Relaxed structures from a DFT study of these cases:
- tricarbonyl(trimethylenemethane)ruthenium adsorbed on a full inhibitor layer of acetic acid (bound by AcOH + OH* → C2H3O2* + H2O; 4.1 per nm²) on amorphous TiO2 with 4.1 OH per nm²
- the reaction Ru(tmm)(CO)3 → Ru(tmm)(CO)2* + CO (Ru(tmm)(CO)3 = tricarbonyl(trimethylenemethane)ruthenium) at a full inhibitor layer of acetic acid (bound by AcOH + OH* → C2H3O2* + H2O; 4.1 per nm²) on amorphous TiO2 with 4.1 OH per nm²
- the reaction [C2H3O2]* + Ru(tmm)(CO)3 → [C2H3O2]Ru(tmm)(CO)2* + CO (Ru(tmm)(CO)3 = tricarbonyl(trimethylenemethane)ruthenium) at a full inhibitor layer of acetic acid (bound by AcOH + OH* → C2H3O2* + H2O; 4.1 per nm²) on amorphous TiO2 with 4.1 OH per nm²
- tricarbonyl(trimethylenemethane)ruthenium adsorbed on a full inhibitor layer of acetic acid (bound by AcOH + OH* → C2H3O2* + H2O; 4.1 per nm²), less one molecule per cell, on amorphous TiO2 with 4.1 OH per nm²
- the reaction O-H* + Ru(tmm)(CO)3 → O-Ru(CO)3(tmm·H)* (Ru(tmm)(CO)3 = tricarbonyl(trimethylenemethane)ruthenium) at a full inhibitor layer of acetic acid (bound by AcOH + OH* → C2H3O2* + H2O; 4.1 per nm²), less one molecule per cell, on amorphous TiO2 with 4.1 OH per nm²
- the reaction Ru(tmm)(CO)3 → Ru(tmm)(CO)2* + CO (Ru(tmm)(CO)3 = tricarbonyl(trimethylenemethane)ruthenium) at a full inhibitor layer of acetic acid (bound by AcOH + OH* → C2H3O2* + H2O; 4.1 per nm²), less one molecule per cell, on amorphous TiO2 with 4.1 OH per nm²
- the reaction [C2H3O2]* + Ru(tmm)(CO)3 → [C2H3O2]Ru(tmm)(CO)2* + CO (Ru(tmm)(CO)3 = tricarbonyl(trimethylenemethane)ruthenium) at a full inhibitor layer of acetic acid (bound by AcOH + OH* → C2H3O2* + H2O; 4.1 per nm²), less one molecule per cell, on amorphous TiO2 with 4.1 OH per nm²

They can include metastable forms and reference structures, such as a clean host or a free molecule. Learned potentials proposed many of the starting structures, and made any amorphous part.

A slab (C16H22O82RuTi36), relaxed in r2SCAN+rVV10 with the first 47 atoms held:
157
Lattice="13 0 0 -6.5 11.2583 0 0 0 30" pbc="T T F"
O 7.145 3.862 6
O -3.152 5.491 6.403
O 4.19 3.112 6.476
O 3.922 0.177 6.751
Ti 8.773 4.061 6.781
O -2.293 8.465 6.923
O 9.6 2.466 7.042
Ti 5.65 3.967 7.07
Ti -2.344 6.75 7.475
Ti 3.905 1.723 7.724
O 5.365 5.664 7.66
Ti -2.189 10.043 7.885
O -0.652 6.258 7.987
Ti 9.406 1.253 8.396
O 8.118 4.448 8.43
O 4.618 8.38 8.356
O 4.009 11.092 8.418
O 5.609 2.754 8.466
O 7.615 0.843 8.588
O 2.293 1.978 8.579
O -0.467 9.516 8.633
O -3.709 9.711 8.83
Ti 5.281 6.845 9.042
O 4.681 0.531 9.054
O -3.212 6.684 9.059
O 7.301 7.459 9.077
O 1.489 4.777 9.332
O 6.505 10.214 9.357
Ti 4.756 9.804 9.48
Ti 6.247 1.338 9.596
Ti 8.244 5.801 9.605
Ti 0.101 5.889 9.558
Ti -5.105 9.102 9.731
O 9.809 2.031 9.945
O 3.756 6.204 9.909
Ti 1.299 1.832 10.098
Ti 0.307 9.35 10.187
O 2.165 9.78 10.227
O -0.526 1.768 10.281
O 6.402 5.481 10.282
O 0.693 7.411 10.531
Ti 2.87 4.807 10.566
O -1.097 5.112 10.661
O 4.293 3.589 10.766
O 5.373 8.192 10.752
O -0.17 11.157 10.923
O 1.778 0.325 10.963
O 8.952 4.97 11.124
Ti 10.96 1.42 11.194
O 6.765 2.585 11.178
O 4.352 10.737 11.241
O 1.828 3.091 11.31
O -1.357 8.937 11.301
Ti 5.79 4.271 11.449
O -4.363 8.708 11.394
Ti -2.415 4.832 11.857
Ti 2.645 10.212 11.93
O 1.96 5.51 12.095
O 8.822 0.788 12.212
O 10.85 2.938 12.254
O 4.694 5.75 12.297
Ti 1.567 7.33 12.278
O 3.157 8.156 12.326
Ti -2.833 8.531 12.29
O 0.93 9.326 12.336
Ti 5.165 7.682 12.422
O -2.461 6.7 12.497
Ti 2.324 0.205 12.728
Ti -0.678 10.364 12.682
Ti 7.473 1.85 12.786
O -2.583 10.534 12.788
O 6.855 7.235 12.974
Ti 1.819 3.515 13.165
O 6.098 4.031 13.403
O 6.302 0.699 13.479
O 5.529 9.299 13.509
O 11.427 0.94 13.601
O 2.297 1.791 13.581
O 0.165 3.725 13.682
O -5.187 10.4 13.686
O -2.279 4.686 13.79
O -3.711 8.168 14.042
Ti 7.452 8.59 14.022
O 3.013 10.046 13.992
Ti -1.439 2.842 14.12
Ti 4.626 5.154 14.066
O 1.248 7.365 14.117
O -0.89 9.056 14.117
O 8.181 2.708 14.291
O 3.111 4.294 14.289
Ti -3.015 6.317 14.334
O 4.263 7.058 14.386
Ti 4.77 10.654 14.54
O 8.365 5.608 14.793
Ti 2.911 8.395 14.865
Ti 7.199 4.274 15.125
Ti -0.273 7.855 15.284
O -0.021 2.047 15.523
O -1.712 6.808 15.487
H 4.053 1.006 15.643
O 10.541 2.863 15.599
O 5.722 5.446 15.62
O 5.81 2.749 15.726
O 6.874 8.099 15.706
O 6.194 11.099 15.795
O 4.29 8.977 15.917
H -1.34 10.883 15.878
C 0.323 0.946 15.987
C 6.055 1.561 16.049
O 1.404 9.164 16.024
O 10.076 0.292 16.139
Ti 8.906 2.27 16.112
Ti 5.334 7.337 16.107
C 4.9 0.627 16.21
O 7.233 1.106 16.27
O 2.894 6.894 16.456
O 0.719 6.452 16.557
H 2.186 1.713 16.663
O 8.083 3.717 16.667
H -4.462 11.18 16.726
C 1.909 6.147 16.784
C 1.527 0.873 16.867
O -0.482 8.901 17.043
C 0.715 9.284 17.104
H 3.174 4.467 17.201
H 4.627 0.572 17.268
H 1.414 4.15 17.331
C 10.198 0.5 17.396
H 8.344 6.184 17.422
C 2.21 4.87 17.511
H 1.209 0.912 17.911
O 9.517 1.454 17.882
H 4.828 10.001 17.888
O 5.324 7.14 17.959
H 4.548 6.723 18.346
C 8.628 6.679 18.344
H -3.572 7.406 18.271
C 1.306 9.822 18.345
H 1.33 10.912 18.266
C 4.588 10.978 18.293
H 12.019 0.277 18.415
H 2.33 9.463 18.448
H 2.243 5.076 18.585
H 6.965 4.616 18.776
H 0.702 9.539 19.203
H 4.134 10.913 19.281
C 7.228 9.197 19.502
C 8.421 6.001 19.58
Ru 6.863 7.362 19.567
O -5.432 10.301 19.566
C 7.282 5.149 19.666
H 7.048 4.69 20.619
C 8.596 6.846 20.739
H -3.613 7.587 20.721
C 5.622 7.489 20.976
H 8.37 6.434 21.715
O 4.938 7.562 21.902

A slab (C10H16O80Ti36), relaxed in r2SCAN+rVV10 with the first 47 atoms held:
142
Lattice="13 0 0 -6.5 11.2583 0 0 0 27.5" pbc="T T F"
O 7.145 3.862 6
O -3.152 5.491 6.403
O 4.19 3.112 6.476
O 3.922 0.177 6.751
Ti 8.773 4.061 6.781
O -2.293 8.465 6.923
O 9.6 2.466 7.042
Ti 5.65 3.967 7.069
Ti -2.344 6.75 7.476
Ti 3.905 1.723 7.724
O 5.365 5.664 7.66
Ti -2.189 10.043 7.885
O -0.652 6.258 7.987
Ti 9.406 1.253 8.396
O 8.118 4.448 8.43
O 4.618 8.38 8.356
O 4.009 11.092 8.418
O 5.609 2.754 8.466
O 7.615 0.843 8.588
O 2.293 1.978 8.579
O -0.467 9.516 8.633
O -3.709 9.711 8.83
Ti 5.281 6.845 9.042
O 4.681 0.531 9.054
O -3.212 6.684 9.059
O 7.301 7.459 9.077
O 1.489 4.777 9.332
O 6.505 10.214 9.357
Ti 4.756 9.804 9.48
Ti 6.247 1.338 9.596
Ti 8.244 5.801 9.605
Ti 0.101 5.889 9.558
Ti -5.105 9.102 9.731
O 9.809 2.031 9.945
O 3.756 6.204 9.909
Ti 1.299 1.832 10.098
Ti 0.307 9.35 10.187
O 2.165 9.78 10.227
O -0.526 1.768 10.281
O 6.402 5.481 10.282
O 0.693 7.411 10.531
Ti 2.87 4.807 10.566
O -1.097 5.112 10.661
O 4.293 3.589 10.766
O 5.373 8.192 10.752
O -0.17 11.157 10.923
O 1.778 0.325 10.963
O 8.953 4.969 11.125
Ti 10.961 1.422 11.193
O 6.765 2.584 11.181
O 4.35 10.74 11.241
O 1.826 3.091 11.311
O -1.356 8.939 11.302
Ti 5.79 4.271 11.45
O -4.364 8.711 11.395
Ti -2.415 4.833 11.857
Ti 2.641 10.221 11.93
O 1.96 5.509 12.095
O 8.822 0.797 12.213
O 10.857 2.94 12.256
O 4.696 5.744 12.294
Ti 1.565 7.329 12.276
O 3.156 8.159 12.348
Ti -2.834 8.533 12.291
O 0.93 9.329 12.336
Ti 5.169 7.676 12.423
O -2.46 6.701 12.494
Ti 2.321 0.203 12.73
Ti -0.679 10.368 12.679
Ti 7.473 1.859 12.792
O -2.584 10.538 12.786
O 6.855 7.232 12.976
Ti 1.827 3.514 13.166
O 6.109 4.033 13.407
O 6.306 0.703 13.479
O 5.532 9.3 13.504
O 11.439 0.945 13.605
O 2.304 1.791 13.582
O 0.177 3.721 13.705
O -5.184 10.403 13.699
O -2.274 4.688 13.79
O -3.709 8.169 14.039
Ti 7.448 8.588 14.03
O 3.018 10.06 13.984
Ti -1.431 2.845 14.119
Ti 4.634 5.153 14.067
O 1.235 7.358 14.108
O -0.895 9.062 14.112
O 8.188 2.713 14.302
O 3.118 4.29 14.286
Ti -3.013 6.321 14.33
O 4.273 7.053 14.375
Ti 4.769 10.652 14.531
O 8.369 5.612 14.792
Ti 2.927 8.384 14.834
Ti 7.205 4.287 15.143
Ti -0.275 7.862 15.277
O 0.009 2.032 15.545
O -1.714 6.815 15.486
O 10.561 2.861 15.606
O 5.723 5.444 15.624
H 4.059 1.027 15.663
O 5.822 2.751 15.738
O 6.876 8.109 15.706
H -1.337 10.895 15.839
O 6.183 11.087 15.804
O 4.281 8.976 15.907
C 0.329 0.922 15.998
O 1.408 9.163 15.996
O 10.074 0.295 16.14
C 6.067 1.563 16.058
Ti 8.916 2.279 16.106
Ti 5.334 7.333 16.136
C 4.911 0.628 16.207
O 7.245 1.108 16.283
O 2.888 6.876 16.413
O 0.708 6.47 16.559
H -4.424 11.148 16.631
O 8.102 3.723 16.677
C 1.901 6.138 16.742
H 2.175 1.675 16.767
C 1.537 0.803 16.877
H 1.557 4.062 16.918
O -0.472 8.922 17.034
C 0.73 9.291 17.08
H 4.656 0.538 17.266
H 3.229 4.546 17.326
C 10.204 0.502 17.393
C 2.178 4.818 17.399
H 1.215 0.721 17.918
O 9.537 1.46 17.889
O 5.384 7.16 17.938
H 4.821 9.989 17.877
H 1.371 10.906 18.247
C 1.342 9.816 18.318
C 4.594 10.969 18.286
H 12.027 0.265 18.401
H 1.872 4.872 18.447
H 2.363 9.446 18.401
H 4.781 6.616 18.451
H 0.746 9.528 19.18
H 4.136 10.907 19.272

A slab (C17H22O83RuTi36), relaxed in r2SCAN+rVV10 with the first 47 atoms held:
159
Lattice="13 0 0 -6.5 11.2583 0 0 0 30" pbc="T T F"
O 7.145 3.862 6
O -3.152 5.491 6.403
O 4.19 3.112 6.476
O 3.922 0.177 6.751
Ti 8.773 4.061 6.781
O -2.293 8.465 6.923
O 9.6 2.466 7.042
Ti 5.65 3.967 7.07
Ti -2.344 6.75 7.475
Ti 3.905 1.723 7.724
O 5.365 5.664 7.66
Ti -2.189 10.043 7.885
O -0.652 6.258 7.987
Ti 9.406 1.253 8.396
O 8.118 4.448 8.43
O 4.618 8.38 8.356
O 4.009 11.092 8.418
O 5.609 2.754 8.466
O 7.615 0.843 8.588
O 2.293 1.978 8.579
O -0.467 9.516 8.633
O -3.709 9.711 8.83
Ti 5.281 6.845 9.042
O 4.681 0.531 9.054
O -3.212 6.684 9.059
O 7.301 7.459 9.077
O 1.489 4.777 9.332
O 6.505 10.214 9.357
Ti 4.756 9.804 9.48
Ti 6.247 1.338 9.596
Ti 8.244 5.801 9.605
Ti 0.101 5.889 9.558
Ti -5.105 9.102 9.731
O 9.809 2.031 9.945
O 3.756 6.204 9.909
Ti 1.299 1.832 10.098
Ti 0.307 9.35 10.187
O 2.165 9.78 10.227
O -0.526 1.768 10.281
O 6.402 5.481 10.282
O 0.693 7.411 10.531
Ti 2.87 4.807 10.566
O -1.097 5.112 10.661
O 4.293 3.589 10.766
O 5.373 8.192 10.752
O -0.17 11.157 10.923
O 1.778 0.325 10.963
O 8.954 4.968 11.123
Ti 10.961 1.42 11.193
O 6.763 2.587 11.178
O 4.352 10.738 11.241
O 1.826 3.092 11.31
O -1.355 8.936 11.306
O -4.368 8.709 11.397
Ti 5.787 4.275 11.452
Ti -2.414 4.83 11.858
Ti 2.644 10.213 11.93
O 1.959 5.511 12.095
O 8.824 0.792 12.21
O 10.86 2.937 12.254
O 4.69 5.745 12.293
Ti 1.566 7.33 12.278
O 3.157 8.16 12.338
Ti -2.836 8.527 12.289
O 0.931 9.327 12.334
Ti 5.168 7.673 12.421
O -2.459 6.696 12.498
Ti 2.321 0.198 12.731
Ti -0.68 10.363 12.687
Ti 7.473 1.852 12.778
O -2.586 10.529 12.788
O 6.852 7.228 12.976
Ti 1.829 3.511 13.166
O 6.109 4.046 13.411
O 6.304 0.705 13.474
O 5.534 9.305 13.494
O 11.43 0.941 13.611
O 2.31 1.789 13.577
O 0.176 3.719 13.695
O -5.185 10.405 13.707
O -2.279 4.681 13.793
O -3.705 8.165 14.039
Ti 7.454 8.585 14.028
O 3.015 10.058 13.993
Ti -1.425 2.836 14.119
Ti 4.629 5.163 14.071
O 1.246 7.368 14.114
O -0.876 9.08 14.128
O 8.194 2.716 14.284
O 3.119 4.293 14.285
Ti -3.008 6.315 14.336
O 4.274 7.061 14.374
Ti 4.772 10.633 14.529
O 8.369 5.609 14.804
Ti 2.922 8.382 14.85
Ti 7.195 4.294 15.141
Ti -0.263 7.867 15.292
O 0.014 2.033 15.54
O -1.694 6.815 15.467
O 10.563 2.853 15.605
O 5.716 5.442 15.637
H 4.051 1.031 15.692
O 5.824 2.734 15.716
O 6.877 8.114 15.698
H -1.35 10.888 15.828
O 6.151 11.097 15.814
O 4.292 8.984 15.907
C 0.324 0.922 15.998
C 6.068 1.548 16.046
O 1.426 9.171 16.024
Ti 8.907 2.266 16.053
Ti 5.335 7.34 16.148
O 10.022 0.301 16.199
C 4.912 0.619 16.211
O 7.248 1.094 16.267
O 2.898 6.883 16.414
H -4.364 11.202 16.456
O 0.718 6.483 16.564
O 8.086 3.692 16.667
C 1.543 0.77 16.849
C 1.909 6.149 16.756
H 2.12 1.69 16.867
O -0.466 8.93 17.04
C 0.731 9.31 17.095
H 1.409 4.132 17.194
H 3.17 4.467 17.158
H 4.684 0.523 17.276
C 10.231 0.526 17.43
C 2.191 4.848 17.441
H 1.25 0.502 17.866
O 9.613 1.542 17.915
O 5.412 7.174 17.94
H 4.738 9.965 17.894
O -2.803 5.538 18.085
H 1.329 10.957 18.239
C 1.316 9.869 18.334
C 4.605 10.963 18.3
H 12.082 0.187 18.361
H 2.339 9.512 18.446
H 2.164 5.003 18.523
H 4.97 6.516 18.484
C 10.235 4.5 18.573
C 5.553 3.115 18.703
O 5.378 4.216 18.873
H 0.706 9.592 19.191
O 0.319 2.631 19.348
H 4.2 10.964 19.31
C -0.837 2.693 19.371
Ru 10.317 2.898 19.58
H 7.625 2.287 20.298
C 8.305 3.085 20.577
H 7.9 4.089 20.575
H 9.307 0.652 21.068
C 9.972 1.478 21.299
C 9.405 2.781 21.428
C 10.386 3.838 21.512
H 10.037 4.864 21.525
H 10.856 1.231 21.874
H -1.704 3.652 22.071

A slab (C16H22O82RuTi36), relaxed in r2SCAN+rVV10 with the first 47 atoms held:
157
Lattice="13 0 0 -6.5 11.2583 0 0 0 30" pbc="T T F"
O 7.145 3.862 6
O -3.152 5.491 6.403
O 4.19 3.112 6.476
O 3.922 0.177 6.751
Ti 8.773 4.061 6.781
O -2.293 8.465 6.923
O 9.6 2.466 7.042
Ti 5.65 3.967 7.07
Ti -2.344 6.75 7.475
Ti 3.905 1.723 7.724
O 5.365 5.664 7.66
Ti -2.189 10.043 7.885
O -0.652 6.258 7.987
Ti 9.406 1.253 8.396
O 8.118 4.448 8.43
O 4.618 8.38 8.356
O 4.009 11.092 8.418
O 5.609 2.754 8.466
O 7.615 0.843 8.588
O 2.293 1.978 8.579
O -0.467 9.516 8.633
O -3.709 9.711 8.83
Ti 5.281 6.845 9.042
O 4.681 0.531 9.054
O -3.212 6.684 9.059
O 7.301 7.459 9.077
O 1.489 4.777 9.332
O 6.505 10.214 9.357
Ti 4.756 9.804 9.48
Ti 6.247 1.338 9.596
Ti 8.244 5.801 9.605
Ti 0.101 5.889 9.558
Ti -5.105 9.102 9.731
O 9.809 2.031 9.945
O 3.756 6.204 9.909
Ti 1.299 1.832 10.098
Ti 0.307 9.35 10.187
O 2.165 9.78 10.227
O -0.526 1.768 10.281
O 6.402 5.481 10.282
O 0.693 7.411 10.531
Ti 2.87 4.807 10.566
O -1.097 5.112 10.661
O 4.293 3.589 10.766
O 5.373 8.192 10.752
O -0.17 11.157 10.923
O 1.778 0.325 10.963
O 8.953 4.968 11.123
Ti 10.961 1.419 11.193
O 6.762 2.587 11.177
O 4.352 10.737 11.24
O 1.827 3.092 11.31
O -1.355 8.936 11.307
O -4.369 8.709 11.396
Ti 5.787 4.276 11.452
Ti -2.414 4.83 11.857
Ti 2.644 10.213 11.929
O 1.961 5.511 12.096
O 8.824 0.792 12.209
O 10.861 2.938 12.253
O 4.691 5.747 12.294
Ti 1.566 7.33 12.279
O 3.157 8.16 12.338
Ti -2.838 8.528 12.288
O 0.931 9.327 12.335
Ti 5.168 7.674 12.421
O -2.462 6.697 12.495
Ti 2.32 0.197 12.732
Ti -0.68 10.362 12.689
Ti 7.471 1.849 12.776
O -2.586 10.53 12.788
O 6.853 7.229 12.978
Ti 1.831 3.511 13.166
O 6.105 4.043 13.41
O 6.304 0.704 13.477
O 5.535 9.303 13.498
O 11.437 0.94 13.605
O 2.309 1.788 13.577
O 0.179 3.724 13.696
O -5.184 10.401 13.707
O -2.276 4.682 13.791
O -3.704 8.166 14.039
Ti 7.455 8.582 14.033
O 3.018 10.06 13.989
Ti -1.419 2.836 14.114
Ti 4.628 5.162 14.071
O 1.245 7.368 14.115
O -0.875 9.084 14.131
O 8.193 2.717 14.278
O 3.118 4.292 14.287
Ti -3.007 6.314 14.333
O 4.271 7.061 14.378
Ti 4.775 10.637 14.528
O 8.368 5.613 14.793
Ti 2.923 8.388 14.85
Ti 7.196 4.297 15.139
Ti -0.262 7.867 15.293
O 0.02 2.033 15.537
O -1.692 6.816 15.464
O 10.571 2.85 15.598
O 5.72 5.446 15.629
H 4.046 1.051 15.737
O 5.829 2.743 15.726
O 6.876 8.107 15.706
H -1.355 10.906 15.843
O 6.158 11.097 15.814
O 4.29 8.987 15.906
C 0.324 0.925 16.004
Ti 8.91 2.272 16.043
O 1.427 9.174 16.024
C 6.071 1.561 16.064
Ti 5.332 7.337 16.145
O 10.033 0.297 16.183
C 4.913 0.633 16.24
O 7.252 1.102 16.28
O 2.899 6.883 16.425
H -4.388 11.188 16.538
O 0.719 6.486 16.569
O 8.102 3.702 16.655
C 1.908 6.152 16.767
C 1.528 0.784 16.88
H 2.121 1.693 16.869
H 1.536 4.086 17.006
O -0.464 8.932 17.042
C 0.734 9.312 17.096
H 4.697 0.522 17.307
C 10.233 0.523 17.415
H 3.223 4.559 17.373
C 2.176 4.847 17.453
H 1.212 0.572 17.904
O 9.607 1.536 17.893
O 5.372 7.189 17.946
H 4.749 9.97 17.899
O -2.703 5.518 18.076
H 1.345 10.955 18.238
C 1.322 9.866 18.334
C 4.603 10.97 18.297
H 12.075 0.201 18.368
H 2.344 9.505 18.446
H 1.885 4.927 18.503
H 4.716 6.726 18.473
C 10.267 4.484 18.573
H 0.712 9.594 19.192
H 4.185 10.974 19.304
C -0.943 2.639 19.552
O 0.211 2.554 19.605
Ru 10.202 2.887 19.586
H 7.426 2.365 19.939
C 8.088 3.138 20.316
H 7.722 4.155 20.256
H 8.955 0.673 20.924
C 9.603 1.483 21.244
C 9.058 2.801 21.302
C 10.053 3.829 21.512
H 9.735 4.864 21.484
H 10.396 1.215 21.932
H 10.876 3.616 22.184
